Relaxed structures from a DFT study of W at the Σ5 (001) twist grain boundary in fcc Rh

They can include metastable forms and reference structures, such as a clean host or a free molecule. Learned potentials proposed many of the starting structures, and made any amorphous part.

A slab (Rh149W), relaxed in r2SCAN with the first 20 atoms held:
150
Lattice="6.0093 6.0093 0 -6.0093 6.0093 0 0 0 39.71" pbc="T T F"
Rh 0.605 3.029 19.661
Rh -1.831 4.188 19.656
Rh 4.178 4.187 19.656
Rh -4.195 5.39 19.652
Rh 1.814 5.39 19.652
Rh -3.036 7.826 19.664
Rh 2.973 7.825 19.664
Rh 0.605 9.038 19.661
Rh -0.605 6.606 19.913
Rh 5.404 6.606 19.913
Rh -3.582 3.59 21.702
Rh 2.427 3.589 21.702
Rh -1.147 4.804 21.945
Rh -2.357 7.175 21.948
Rh 3.652 7.175 21.948
Rh -1.147 10.813 21.945
Rh 0.012 2.368 21.956
Rh -4.791 6.016 21.954
Rh 1.218 6.016 21.954
Rh 0.012 8.377 21.956
Rh 1.187 1.198 6.489
Rh -1.216 2.4 6.489
Rh 2.39 3.602 6.49
Rh -0.014 4.803 6.489
Rh -2.418 6.005 6.489
Rh 3.592 6.005 6.489
Rh 1.187 7.207 6.489
Rh -1.216 8.409 6.489
Rh 2.389 9.611 6.49
Rh -0.014 10.813 6.489
Rh 0.587 3 8.311
Rh -1.817 4.203 8.311
Rh 4.192 4.203 8.311
Rh -4.221 5.404 8.311
Rh 1.788 5.404 8.311
Rh -0.615 6.606 8.311
Rh 5.394 6.606 8.311
Rh -3.019 7.808 8.311
Rh 2.991 7.808 8.311
Rh 0.587 9.01 8.311
Rh 1.188 1.197 10.218
Rh -1.215 2.4 10.218
Rh 2.39 3.602 10.216
Rh -0.015 4.804 10.218
Rh -2.417 6.007 10.218
Rh 3.592 6.007 10.218
Rh 1.188 7.206 10.218
Rh -1.215 8.409 10.218
Rh 2.39 9.611 10.216
Rh -0.015 10.813 10.218
Rh 0.587 3.002 12.126
Rh -1.815 4.203 12.126
Rh 4.194 4.203 12.126
Rh -4.22 5.406 12.126
Rh 1.789 5.406 12.126
Rh -0.614 6.607 12.13
Rh 5.395 6.607 12.131
Rh -3.018 7.808 12.126
Rh 2.992 7.808 12.126
Rh 0.587 9.011 12.126
Rh 1.19 1.205 14.024
Rh -1.22 2.401 14.025
Rh 2.391 3.603 14.022
Rh -0.007 4.805 14.025
Rh -2.417 6 14.025
Rh 3.593 6 14.025
Rh 1.189 7.215 14.024
Rh -1.22 8.41 14.025
Rh 2.391 9.612 14.022
Rh -0.007 10.815 14.025
Rh 0.581 3 15.923
Rh -1.807 4.206 15.922
Rh 4.202 4.206 15.922
Rh -4.22 5.414 15.924
Rh 1.789 5.415 15.924
Rh -0.613 6.609 15.922
Rh 5.396 6.609 15.922
Rh -3.015 7.802 15.924
Rh 2.995 7.803 15.924
Rh 0.581 9.009 15.923
Rh 1.178 1.197 17.842
Rh -1.209 2.39 17.84
Rh 2.392 3.603 17.8
Rh -0.015 4.819 17.837
Rh -2.401 6.013 17.839
Rh 3.609 6.013 17.839
Rh 1.178 7.206 17.842
Rh -1.209 8.4 17.84
Rh 2.392 9.612 17.8
Rh -0.015 10.828 17.837
Rh -0.57 0.582 23.807
Rh -1.781 2.992 23.773
Rh 0.646 4.186 23.771
Rh -2.976 5.378 23.77
Rh 3.033 5.382 23.772
Rh -0.569 6.591 23.809
Rh -4.17 7.805 23.776
Rh 1.839 7.809 23.773
Rh -1.784 9.001 23.771
Rh 0.642 10.195 23.774
Rh 0.034 2.394 25.685
Rh -3.572 3.588 25.685
Rh 2.437 3.588 25.685
Rh -1.172 4.783 25.688
Rh -4.767 5.989 25.685
Rh 1.242 5.989 25.688
Rh -2.378 7.196 25.689
Rh 3.631 7.196 25.685
Rh 0.034 8.403 25.688
Rh -1.172 10.792 25.685
Rh -0.568 0.583 27.59
Rh -1.777 2.968 27.571
Rh 0.634 4.199 27.587
Rh -2.962 5.391 27.587
Rh 3.056 5.384 27.571
Rh -0.568 6.593 27.58
Rh -4.192 7.801 27.57
Rh 1.826 7.794 27.587
Rh -1.769 8.986 27.587
Rh 0.641 10.217 27.571
Rh 0.041 2.389 29.493
Rh -3.572 3.588 29.489
Rh 2.437 3.588 29.49
Rh -1.16 4.807 29.506
Rh -4.77 5.984 29.493
Rh 1.219 6 29.507
Rh -2.354 7.185 29.507
Rh 3.635 7.201 29.493
Rh 0.025 8.378 29.506
Rh -1.176 10.796 29.493
Rh -0.567 0.583 31.391
Rh -1.745 3.003 31.396
Rh 0.636 4.206 31.393
Rh -2.953 5.389 31.395
Rh 3.023 5.414 31.396
Rh -4.158 7.771 31.396
Rh 1.819 7.796 31.395
Rh -1.77 8.978 31.394
Rh 0.611 10.182 31.395
W -0.568 6.593 31.502
Rh 0.062 2.372 33.211
Rh -3.572 3.588 33.213
Rh 2.438 3.588 33.212
Rh -1.159 4.784 33.237
Rh -4.789 5.963 33.21
Rh 1.24 6.001 33.239
Rh -2.374 7.184 33.239
Rh 3.655 7.221 33.21
Rh 0.025 8.4 33.237
Rh -1.196 10.813 33.211
